Relaxed structures: amorphous Hf28Zn14Te58 oxide

A learned potential made each cell by melting and quenching, and DFT then relaxed it at 0 K.

A cell of the glass, with its volume free (Hf10O65Te20Zn5), relaxed in r2SCAN+rVV10:
100
Lattice="11.3449 0 0 0 11.3449 0 0 0 11.3449" pbc="T T T"
Te 8.917 10.152 0.008
O 8.509 2.995 0.148
O 2.301 3.204 0.073
Te 1.259 5.201 0.247
Te 5.004 8.279 0.238
Hf 6.783 2.05 0.621
O 11.089 6.51 0.628
O 1.98 0.876 0.909
O 11.032 2.131 1.076
Te 9.887 3.687 1.241
O 6.417 6.523 1.293
O 10.279 10.46 1.306
O 8.738 7.91 1.46
O 8.141 0.58 1.567
O 1.922 8.784 1.722
O 5.652 0.708 1.919
Te 4.754 5.191 1.94
O 0.933 4.381 1.958
O 5.081 8.956 2.012
Hf 1.861 2.481 2.2
O 3.439 6.447 2.299
O 6.374 3.123 2.371
Hf 10.281 0.742 2.529
O 3.632 3.569 2.668
Te 7.544 7.118 2.715
O 9.318 2.725 2.815
Te 11.136 8.589 2.782
O 8.507 5.526 2.982
Zn 3.442 8.502 3.019
Te 7.05 11.035 2.973
Hf 4.896 2.063 3.396
O 0.297 10.382 3.424
O 3.019 1.318 3.521
O 0.538 1.588 3.492
Zn 7.729 3.845 3.605
O 5.67 5.448 3.607
O 0.674 7.221 3.713
O 8.832 0.16 3.848
O 9.844 8.57 4.258
O 6.262 0.739 4.386
O 3.257 10.182 4.471
Hf 1.682 0.106 4.607
O 2.959 7.681 4.836
Te 1.838 6.154 4.963
O 5.179 2.908 5.213
Zn 9.437 10.248 5.257
O 7.907 3.092 5.393
Zn 5.144 4.924 5.364
O 10.819 0.18 5.748
Te 9.728 2.047 5.717
O 7.738 9.602 5.706
Zn 10.212 7.635 5.925
O 3.455 5.518 6.153
Hf 3.455 9.154 6.239
O 1.895 1.262 6.289
O 0.982 4.126 6.269
O 1.495 10.064 6.269
Hf 6.485 1.749 6.363
O 0.634 6.812 6.38
O 5.374 8.681 6.353
O 8.428 0.94 6.526
Te 2.904 2.788 6.827
O 8.555 7.04 6.771
O 6.28 5.321 6.898
Te 8.151 5.259 7.19
Te 6.908 9.334 7.314
O 4.374 1.489 7.368
O 10.282 2.647 7.438
O 10.72 9.001 7.356
O 6.167 11.179 7.372
O 2.797 7.775 7.645
Te 0.264 10.688 7.589
O 3.674 10.283 7.943
O 6.757 2.722 8.049
Te 0.257 4.225 7.993
Hf 3.575 5.959 8.143
O 4.064 3.94 8.259
O 1.605 2.888 8.432
Hf 0.896 7.717 8.449
O 8.485 10.506 8.608
O 1.672 5.625 8.724
Te 4.573 0.227 8.853
O 1.194 9.682 8.949
O 7.783 5.237 9.041
Te 8.55 0.963 9.111
Hf 5.9 4.229 9.18
O 10.587 6.688 9.16
O 5.002 6.034 9.466
O 2.885 0.932 9.622
O 7.131 0.783 10.347
O 1.714 7.739 10.415
O 9.839 0.27 10.451
Te 1.46 1.693 10.593
O 10.074 8.75 10.604
O 11.279 4.199 10.663
O 5.678 3.218 10.838
Te 9.631 6.878 10.777
O 6.388 9.156 10.795
O 3.655 9.719 10.992
Te 1.793 9.441 11.269

A cell of the glass, with its volume free (Hf10O67Te21Zn5), relaxed in r2SCAN+rVV10:
103
Lattice="11.7734 0 0 0 11.7734 0 0 0 11.7734" pbc="T T T"
Zn 7.33 2.901 0.04
O 7.82 7.706 0.057
O 10.906 8.071 0.067
O 8.402 1.183 0.168
Zn 9.279 9.153 0.375
O 1.304 9.938 0.355
O 6.083 4.751 0.454
Te 3.494 8.007 0.507
Te 0.944 0.002 0.559
Zn 6.844 0.174 0.688
O 3.275 5.618 0.741
O 10.811 11.469 0.722
Hf 7.857 5.864 0.891
O 0.892 6.213 1.058
O 5.882 1.8 1.277
O 9.889 5.863 1.267
O 6.848 10.089 1.264
Te 4.046 1.993 1.562
O 8.201 3.781 1.566
Te 11.217 6.963 1.977
O 1.22 3.149 2.194
O 3.992 3.768 2.239
O 9.424 9.28 2.332
Hf 2.046 5.017 2.399
O 10.326 2.571 2.481
O 7.439 6.582 2.618
O 4.989 8.419 2.702
O 5.447 11.269 3.1
Te 8.339 2.857 3.187
O 2.72 6.87 3.215
Te 6.625 9.75 3.156
Te 0.115 2.164 3.436
O 0.105 5.624 3.394
Te 9.848 10.671 3.497
O 8.07 11.3 3.536
O 4.432 1.841 3.663
O 6.679 3.938 3.759
O 9.079 4.358 4.082
O 5.218 5.936 4.135
O 2.802 11.339 4.078
Hf 4.708 3.864 4.22
Te 4.16 7.52 4.186
O 2.756 4.452 4.297
Hf 7.509 5.856 4.428
Te 4.406 0.109 4.686
O 0.183 3.416 4.793
O 9.468 6.67 4.887
O 10.017 1.418 5.007
O 9.862 9.611 5.075
Hf 10.765 5.088 5.15
O 5.374 9.913 5.183
O 7.16 7.692 5.352
Zn 1.954 5.331 5.706
O 7.689 2.483 6.062
O 4.997 3.184 6.106
Hf 8.886 8.199 6.142
O 6.968 5.193 6.341
O 0.336 5.85 6.439
O 3.508 6.256 6.393
O 10.04 3.864 6.641
Te 9.466 2.083 6.668
O 7.582 9.741 6.849
Te 5.683 9.132 6.876
Te 6.429 3.684 7.227
O 3.514 9.359 7.155
O 9.364 6.621 7.463
O 5.574 10.7 7.98
O 2.937 0.208 8.242
Te 3.792 6.238 8.235
Te 11.229 10.567 8.224
O 0.327 0.565 8.284
O 5.042 4.843 8.337
Zn 0.471 5.748 8.35
O 9.443 8.991 8.312
O 9.641 11.578 8.628
O 7.399 0.756 8.685
O 2.285 5.214 8.674
Te 3.342 10.177 8.832
Hf 7.773 10.473 8.818
O 1.476 9.705 8.924
O 11.539 7.542 9.08
Te 9.648 7.194 9.202
Te 5.712 1.092 9.433
Te 1.699 1.281 9.406
O 10.706 5.127 9.419
O 6.727 8.836 9.414
O 9.85 2.388 9.946
O 11.202 10.315 10.099
O 6.206 2.654 10.293
O 2.457 7.8 10.677
Hf 0.632 8.674 10.663
O 6.035 11.44 10.667
O 2.418 0.177 10.795
Hf 9.794 0.404 10.809
O 8.554 10.415 10.787
O 0.193 1.146 10.871
Te 10.273 3.961 10.872
O 8.532 4.65 10.913
Te 4.468 4.79 11.296
Hf 6.298 8.969 11.312
O 5.095 7.23 11.521
O 3.762 3 11.596
O 4.366 9.596 11.725

A cell of the glass, with its volume free (Hf10O67Te21Zn5), relaxed in r2SCAN+rVV10:
103
Lattice="11.7589 0 0 0 11.7589 0 0 0 11.7589" pbc="T T T"
O 4.13 9.096 0.011
O 9.923 2.943 0.064
O 2.452 2.366 0.435
O 1.264 8.73 0.384
Te 7.551 8.052 0.737
O 6.987 9.837 0.654
O 9.622 5.653 0.869
O 2.47 11.3 0.916
O 7.353 2.747 0.96
O 3.96 5.892 0.962
O 6.613 5.635 1.137
O 11.306 11.198 1.259
O 8.736 0.478 1.408
Zn 5.16 9.787 1.425
Te 3.086 1.216 1.675
Te 0.931 7.623 1.84
O 5.9 7.9 1.829
Zn 8.242 5.134 2.104
O 10.891 8.086 2.063
Te 5.115 6.202 2.396
Zn 1.091 10.794 2.516
Te 7.688 2.173 2.79
Hf 9.817 11.311 2.836
O 3.516 7.417 2.903
O 8.975 9.406 2.946
O 1.701 1.005 3.003
O 1.474 8.963 3.09
O 4.308 10.233 3.068
O 8.786 3.697 3.241
O 6.005 3.184 3.266
O 7.952 6.664 3.444
O 10.066 1.454 3.486
O 11.406 6.187 3.778
Hf 9.832 7.68 3.79
O 0.278 3.471 4.038
O 11.537 11.213 3.988
Te 3.794 8.799 4.187
Te 7.197 9.842 4.201
Hf 11.71 1.472 4.534
O 8.295 11.399 4.47
O 5.449 8.018 4.579
Te 0.73 5.09 4.851
O 5.41 1.121 5.001
O 7.637 2.264 5.219
Te 5.84 3.139 5.237
O 7.292 4.631 5.173
O 8.224 8.507 5.175
O 10.752 8.686 5.201
Te 3.458 0.734 5.296
O 3.138 2.523 5.319
Te 7.358 6.591 5.387
Hf 9.282 3.899 5.453
O 9.212 6.14 5.579
Te 0.719 9.15 5.768
O 6.413 10.366 5.855
O 10.524 2.278 6.022
O 1.239 0.603 6.1
O 11.217 4.868 6.22
Hf 7.102 0.442 6.403
O 0.924 7.371 6.408
O 3.867 0.21 7.111
O 2.752 9.242 7.205
O 8.794 0.513 7.332
O 6.177 2.225 7.25
O 8.772 3.687 7.348
O 11.705 10.073 7.254
Zn 11.344 6.421 7.555
O 6.376 5.213 7.751
O 7.703 7.698 7.896
Te 9.115 8.955 7.875
Te 1.165 11.611 7.896
Hf 9.902 1.99 8.012
Te 3.103 7.645 8.048
O 6.306 11.467 8.244
O 11.438 0.769 8.42
O 4.944 7.925 8.448
Hf 7.025 3.496 8.553
O 1.025 5.611 8.64
O 10.293 7.696 8.565
O 2.281 1.634 8.753
Te 4.065 1.025 8.87
O 11.215 3.365 9.099
Hf 6.382 6.671 9.064
O 8.46 2.377 9.525
O 8.437 9.854 9.491
Te 1.061 4.1 9.703
O 5.414 3.121 9.826
O 2.587 8.163 9.811
Te 6.592 10.485 9.806
O 3.651 11.195 9.837
O 4.741 5.827 10.229
O 7.162 4.917 10.295
O 0.74 10.903 10.426
O 9.962 0.312 10.706
O 6.887 0.287 10.783
O 6.877 7.674 10.801
Hf 2.489 9.917 11.008
Te 9.945 4.656 11.095
O 0.137 4.865 11.238
Te 5.557 4.38 11.274
Zn 3.932 7.27 11.279
Te 11.647 0.478 11.447
Hf 8.422 1.46 11.437

A cell of the glass, with its volume free (Hf10O65Te20Zn5), relaxed in r2SCAN+rVV10:
100
Lattice="11.4672 0 0 0 11.4672 0 0 0 11.4672" pbc="T T T"
Te 9.472 6.023 0.107
Te 7.142 11.052 0.12
Te 2.243 6.497 0.347
O 7.188 1.509 0.483
O 9.284 7.909 0.494
O 5.023 11.362 0.642
Zn 9.971 0.702 0.685
O 0.391 0.249 0.945
Te 5.61 2.542 0.961
O 9.857 2.608 1.056
O 6.504 4.123 1.244
O 0.306 7.044 1.438
Te 10.897 8.68 1.413
O 2.422 5.268 1.776
Te 6.535 6.206 1.787
O 8.405 5.807 1.917
O 9.153 10.851 2.091
O 2.761 0.616 2.307
O 1.478 9.583 2.305
O 5.686 1.855 2.7
Te 1.041 11.428 2.687
Te 9.921 3.38 2.755
O 6.736 7.642 3.074
O 5.409 5.561 3.24
O 10.238 8.483 3.171
Te 3.664 9.401 3.188
O 8.168 3.322 3.314
Zn 3.926 1.518 3.484
Hf 3.36 5.34 3.523
O 3.691 7.528 3.493
O 10.475 1.811 3.644
Te 8.659 10.006 3.695
O 3.579 3.428 3.954
Zn 7.062 1.95 4.184
O 5.206 9.498 4.318
O 7.466 0.003 4.38
O 2.745 10.364 4.525
Hf 5.681 7.318 4.805
O 10.034 10.734 4.773
O 1.922 5.869 4.902
O 5.035 1.181 5.155
Te 10.732 7.123 5.168
O 6.322 3.577 5.39
O 0.61 8.36 5.446
O 4.386 5.485 5.511
Hf 10.141 1.298 5.631
O 7.074 6.215 5.68
Hf 5.982 10.91 5.73
O 0.557 0.203 5.815
O 8.478 2.354 5.848
Hf 4.379 3.152 5.847
Te 7.989 4.379 5.788
O 2.684 1.892 5.886
O 9.547 8.389 5.932
O 6.792 8.856 6.023
O 11.175 2.884 6.22
O 3.989 7.823 6.19
Hf 2.501 11.37 6.284
Te 2.9 6.238 6.525
Hf 11.186 9.923 6.581
O 2.866 4.164 6.953
O 10.945 6.261 6.964
O 4.34 10.737 7.025
Hf 1.358 2.805 7.173
O 9.945 0.015 7.335
O 6.872 0.195 7.31
O 1.696 9.857 7.32
Te 7.679 7.99 7.511
O 7.793 4.56 7.661
Zn 3.572 9.046 7.743
O 4.774 2.493 7.889
O 1.816 1.041 8.132
O 5.882 8.091 8.306
O 10.946 8.846 8.322
O 4.761 5.448 8.406
O 8.244 9.49 8.4
Zn 5.189 0.484 8.494
Te 0.032 7.102 8.646
Hf 8.396 0.08 8.651
O 0.953 3.741 8.892
O 8.276 2.002 9.034
Te 4.298 3.804 9.268
O 3.475 7.875 9.304
Hf 8.009 3.836 9.451
O 9.968 6.739 9.619
O 3.719 11.013 9.616
Te 5.108 7.076 9.823
O 6.533 11.275 9.829
Te 1.404 0.487 9.94
O 11.209 1.524 9.967
O 6.001 3.568 10.039
O 9.982 4.001 10.002
Te 0.212 3.385 10.573
O 2.309 1.886 10.699
O 1.043 5.606 10.733
O 7.883 5.626 10.676
O 8.914 11.284 10.754
O 3.842 5.73 11.001
O 5.223 8.832 11.115
Te 3.871 10.143 11.28

A cell of the glass, with its volume free (Hf10O67Te21Zn5), relaxed in r2SCAN+rVV10:
103
Lattice="11.5314 0 0 0 11.5314 0 0 0 11.5314" pbc="T T T"
O 5.429 8.674 0.051
Te 5.907 0.739 0.155
Hf 11.223 10.124 0.432
Te 3.605 8.78 0.5
O 9.644 6.818 0.556
O 1.771 10.56 0.702
O 9.88 2.324 0.931
Hf 2.866 2.386 0.899
Te 11.521 6.86 0.967
O 7.581 5.29 1.226
O 5.107 1.916 1.439
Te 4.7 4.891 1.425
O 0.854 3.365 1.5
O 7.39 0.59 1.567
O 3.519 6.33 1.694
O 4.015 10.302 1.665
O 11.173 11.509 1.828
O 10.942 8.79 2.013
Hf 9.526 0.939 2.274
O 2.477 1.077 2.421
O 3.473 3.745 2.355
Te 7.339 9.293 2.452
Te 2.327 10.782 2.62
O 10.332 4.927 2.781
Zn 8.44 5.874 2.85
O 5.654 8.351 2.899
Zn 6.333 1.649 2.963
Te 0.329 3.963 3.241
O 9.074 10.428 3.186
O 5.242 5.334 3.26
O 8.372 7.893 3.267
O 8.112 2.227 3.443
O 1.382 5.548 3.431
O 10.564 1.74 3.835
Hf 3.281 6.101 3.842
O 3.271 8.163 3.751
O 6.642 10.356 3.921
Te 10.311 9.111 3.997
O 3.854 10.842 4.12
O 5.363 2.593 4.302
O 7.723 4.856 4.332
Te 4.763 9.179 4.427
O 11.398 10.585 4.662
Te 3.443 2.332 4.787
Te 8.785 3.131 4.959
O 3.605 4.216 5.137
Hf 5.862 4.446 5.07
O 4.872 6.478 5.337
Zn 7.99 10.938 5.293
Hf 11.114 0.895 5.642
O 1.397 1.793 5.67
O 2.347 6.634 5.734
O 9.219 9.479 5.666
O 8.961 1.179 5.851
O 7.213 3.141 6.035
O 6.582 0.243 6.35
O 4.022 1.856 6.523
Te 0.656 6.338 6.465
O 1.204 4.415 6.585
Zn 10.809 9.64 6.878
O 10.843 2.553 7.017
O 0.624 8.286 6.954
Te 4.294 6.579 7.149
O 5.584 4.83 7.167
O 11.069 11.437 7.437
Te 4.483 11.527 7.394
O 5.825 7.679 7.459
Te 7.423 1.355 7.635
Te 1.068 2.819 7.587
O 3.288 8.456 7.739
Te 8.594 7.973 8.217
O 1.29 6.38 8.321
O 5.546 1.179 8.447
O 2.923 0.198 8.476
O 8.23 11.446 8.508
O 3.35 4.257 8.631
O 9.905 9.234 8.687
O 5.552 10.244 8.747
Te 5.204 3.968 8.902
Te 1.762 8.279 8.857
O 9.382 6.521 9.012
O 0.639 3.842 9.314
Hf 10.097 11.397 9.33
Te 5.449 8.502 9.37
O 7.37 8.404 9.675
O 5.581 5.489 9.85
O 10.221 1.79 9.915
Hf 2.102 5.148 10.03
O 2.746 7.07 10.12
O 0.414 10.821 10.062
Hf 2.267 0.038 10.344
O 3.301 9.724 10.374
O 6.758 2.14 10.755
O 9.352 4.23 10.762
Zn 8.593 2.352 10.979
O 3.83 1.128 11.084
O 1.356 1.811 11.088
Hf 11.271 3.14 11.139
Te 8.33 5.773 11.092
O 0.358 8.17 11.215
O 9.538 10.758 11.172
O 0.431 5.338 11.271
O 3.235 4.141 11.353

A cell of the glass, with its volume free (Hf10O67Te21Zn5), relaxed in r2SCAN+rVV10:
103
Lattice="11.4638 0 0 0 11.4638 0 0 0 11.4638" pbc="T T T"
O 8.534 7.022 0.082
O 0.158 3.522 0.213
O 8.783 4.233 0.31
O 1.468 6.311 0.373
O 4.034 9.362 0.395
O 8.983 10.446 0.425
Hf 2.075 10.472 0.698
O 3.559 0.612 0.779
Te 7.593 5.589 0.802
O 0.03 10.556 0.952
Te 0.452 1.942 1.218
Te 0.337 7.601 1.35
O 4.401 6.872 1.512
Te 4.095 2.308 1.713
O 6.721 2.755 1.772
O 1.964 8.518 1.88
O 2.135 2.609 2.058
Te 9.418 11.165 2.21
O 7.488 0.11 2.317
O 8.468 5.733 2.537
O 9.506 9.429 2.832
O 1.817 11.293 2.821
O 0.049 6.564 2.85
O 6.68 7.743 2.866
Te 4.769 8.045 2.887
O 4.928 1.086 3.004
Te 6.782 1.693 3.248
O 4.198 3.624 3.172
Te 10.046 4.717 3.155
O 8.784 3.422 4.027
Te 8.289 8.041 3.981
O 11.395 2.991 4.064
O 4.361 6.851 4.278
O 9.34 0.247 4.409
O 2.089 4.823 4.364
Te 1.397 10.498 4.43
Te 1.764 2.978 4.599
Hf 4.409 4.752 4.731
O 9.836 5.655 4.743
O 6.325 4.569 4.85
O 7.498 9.584 4.782
O 3.292 10.22 4.763
Zn 9.911 2.147 5.062
O 1.165 0.536 5.532
Te 1.943 6.759 5.646
O 7.768 7.029 5.599
Hf 8.062 4.928 5.671
O 3.826 3.227 5.954
Te 8.648 10.845 5.976
O 5.457 11.252 6.067
O 9.792 9.387 6.228
Te 4.23 9.625 6.342
O 7.097 2.047 6.473
O 1.081 3.211 6.487
O 3.292 5.698 6.507
O 0.521 6.048 6.541
O 10.012 0.992 6.715
O 9.498 3.799 6.712
O 2.453 8.436 6.746
Zn 8.851 7.905 7.111
Te 5.57 1.308 7.243
Hf 0.527 1.22 7.501
O 7.269 5.259 7.497
Zn 8.733 2.228 7.669
Hf 2.888 3.814 7.67
Hf 11.09 4.638 7.727
O 3.426 10.573 7.696
O 9.886 6.554 8.024
O 2.41 1.886 8.334
O 0.676 10.957 8.302
O 6.651 0.254 8.453
Te 6.188 6.465 8.453
O 7.421 7.901 8.462
O 0.476 8.016 8.55
O 4.642 4.016 8.647
O 10.979 2.564 8.679
O 1.479 4.738 8.731
Hf 1.9 9.384 8.799
O 3.507 8.206 9.447
O 8.122 2.529 9.463
O 8.837 11.45 9.474
O 10.492 4.886 9.638
Te 10.624 7.266 9.641
O 9.596 8.887 9.74
O 5.111 1.557 10.008
O 6.517 5.408 10.021
Te 4.984 9.58 10.15
O 2.701 10.807 10.144
Hf 3.159 1.291 10.163
Te 7.209 0.797 10.266
Hf 9.842 3.192 10.396
Te 4.843 4.167 10.518
O 5.813 7.92 10.514
O 3.75 5.698 10.567
Zn 7.788 8.592 10.571
Te 10.349 10.917 10.603
O 3.018 3.27 10.736
Zn 1.526 4.633 10.7
O 6.681 10.313 10.834
O 1.498 8.83 10.887
O 1.314 1.037 11.287
O 10.162 1.357 11.373
Hf 3.165 7.46 11.353
